Relaxed structures: Zr5Si3 on CdS(0001)

The contact is strained to fit the semiconductor's face, in one or more orientations, and the learned potential PET-MAD chose the terminations. DFT then relaxed each cell, with the semiconductor's middle held.

A periodic cell with two interfaces (Cd28S32Si18Zr34), relaxed in r2SCAN:
112
Lattice="8.3407 0 0 -4.1703 7.2232 0 -0.6982 0.3489 43.4412" pbc="T T T"
S 0 2.408 1.277
S 4.17 2.408 1.277
S -2.085 6.019 1.277
S 2.085 6.019 1.277
Cd -2.085 3.612 2.111
Cd 2.085 3.612 2.111
Cd -4.17 7.223 2.111
Cd 0 7.223 2.111
S -2.085 3.612 4.666
S 2.085 3.612 4.666
S -4.17 7.223 4.666
S 0 7.223 4.666
Cd 0 2.408 5.5
Cd 4.17 2.408 5.5
Cd -2.085 6.019 5.5
Cd 2.085 6.019 5.5
S 4.032 2.263 8.012
S -0.053 2.681 8.035
S -2.077 5.965 8.05
S 2.363 6.044 8.146
Cd 0.12 7.07 8.62
Cd 0.208 0.291 8.653
Cd 6.049 3.514 8.893
Cd 2.088 3.502 9.219
Zr 2.651 5.696 11.098
S 4.784 4.047 11.157
S 0.145 6.673 11.204
S -0.203 0.742 11.293
Zr 5.732 1.518 12.144
S 1.579 3.761 12.233
Zr -2.526 6.248 12.15
Zr 0.54 1.987 13.639
Zr 3.743 3.854 13.666
Zr 0.557 5.685 13.689
Si 3.252 1.036 13.79
Si -1.635 3.857 13.788
Si 3.215 6.601 13.797
Zr 5.786 1.445 14.943
Zr -2.546 6.262 14.957
Si 0.005 1.055 16.361
Zr 2.691 2.001 16.416
Zr -0.521 3.848 16.408
Si 4.852 3.842 16.37
Zr 2.667 5.665 16.402
Si -0.001 6.648 16.378
Zr 5.779 1.432 17.738
Zr -2.55 6.247 17.738
Si 3.22 1.059 19.123
Zr 0.547 1.994 19.114
Si -1.599 3.842 19.115
Zr 3.766 3.84 19.121
Zr 0.539 5.703 19.123
Si 3.235 6.643 19.121
Zr 5.776 1.441 20.488
Zr -2.543 6.241 20.489
Si -0.002 1.039 21.847
Si 4.837 3.837 21.848
Zr 2.694 1.976 21.853
Zr -0.533 3.843 21.854
Zr 2.684 5.684 21.867
Si 0.012 6.627 21.86
Zr 5.791 1.439 23.243
Zr -2.554 6.249 23.241
Si 3.238 1.041 24.589
Zr 0.578 2.035 24.551
Si -1.623 3.842 24.581
Zr 3.748 3.837 24.56
Zr 0.542 5.707 24.596
Si 3.233 6.64 24.602
Zr -2.545 6.229 26.042
Zr 5.761 1.412 26.07
Si 0.02 1.082 27.147
Si 4.843 3.814 27.206
Zr 2.68 1.984 27.283
Zr -0.583 3.809 27.259
Zr 2.734 5.722 27.3
Si -0.023 6.656 27.285
S 1.629 3.902 28.625
Zr -2.472 6.221 28.915
Zr 5.583 1.343 29.091
S 3.471 6.926 29.62
S -1.694 3.748 29.69
Zr 0.392 2.091 29.838
S 2.816 1.175 29.895
Cd 0.839 5.583 30.522
Cd 4.49 0.633 32.08
Cd -1.118 1.388 32.327
Cd 0.853 3.502 32.428
S 5.6 3.942 34.342
S 3.435 0.414 34.406
S 7.604 0.343 34.645
S 1.393 3.969 34.806
Cd -2.788 6.268 35.31
Cd -0.806 2.788 35.443
Cd 3.611 2.806 35.371
Cd 1.295 6.44 35.389
S -0.698 2.757 37.941
S 3.472 2.757 37.941
S -2.783 6.368 37.941
S 1.387 6.368 37.941
Cd 3.472 0.349 38.775
Cd 7.643 0.349 38.775
Cd 1.387 3.961 38.775
Cd 5.557 3.961 38.775
S 3.472 0.349 41.33
S 7.643 0.349 41.33
S 1.387 3.961 41.33
S 5.557 3.961 41.33
Cd -0.698 2.757 42.164
Cd 3.472 2.757 42.164
Cd -2.783 6.368 42.164
Cd 1.387 6.368 42.164
